Relaxed point defects in CaIn2P2 (P-6m2)

Each is one defect in a periodic cell, named by the atoms that it adds and removes. Nearby atoms may have rearranged, and its site needn't be the most stable one. Unless it was free, the lattice is the bulk crystal's, which may come from another functional.

One interstitial H atom (Ca10HIn20P20, charge +1), loosely relaxed in r2SCAN:
51
Lattice="-8.0352 6.9587 0 -6.0264 -3.4793 -8.9631 -6.0264 -3.4793 8.9631" pbc="T T T"
P -10.071 -1.176 -7.093
P -12.05 2.31 -7.111
In -8.182 -2.409 -5.856
In -10.045 1.14 -5.897
In -14.061 1.165 -5.894
In -11.915 4.556 -5.847
In -12.057 -2.332 -3.073
In -8.045 -2.321 -3.089
In -14.055 1.166 -3.114
In -10.046 1.164 -3.113
In -6.035 1.178 -3.082
In -12.041 4.619 -3.076
P -14.074 -1.152 -1.924
P -6.025 -1.16 -1.942
P -10.046 -1.148 -1.911
P -16.061 2.316 -1.911
P -12.051 2.301 -1.901
P -8.05 2.325 -1.912
P -10.036 5.789 -1.909
P -12.054 -4.638 -1.774
Ca -14.161 -3.426 -0.052
Ca -9.928 -3.418 -0.058
Ca -8.029 6.824 -0.056
Ca -16.072 0.008 -0.037
Ca -12.046 -0.011 -0.016
Ca -8.018 0.011 -0.022
Ca -4.011 -0.015 -0.028
Ca -10.045 3.449 -0.014
Ca -14.032 3.465 -0.017
Ca -6.03 3.454 -0.03
H -12.04 -4.645 0.787
P -8.037 -4.615 1.876
P -14.078 -1.157 1.855
P -10.026 -1.156 1.874
P -6.035 -1.165 1.863
P -12.055 2.327 1.884
P -8.024 2.324 1.881
P -10.062 5.773 1.871
P -12.059 -4.64 2.248
In -8.023 -2.304 3.1
In -4.05 -2.322 3.089
In -12.056 -2.151 3.112
In -6.05 1.136 3.089
In -14.062 1.172 3.054
In -10.035 1.18 3.058
In -14.065 1.154 5.838
In -10.045 1.162 5.836
In -8.025 -2.313 5.898
In -4.033 -2.312 5.891
P -12.056 2.305 7.035
P -10.048 -1.148 7.053
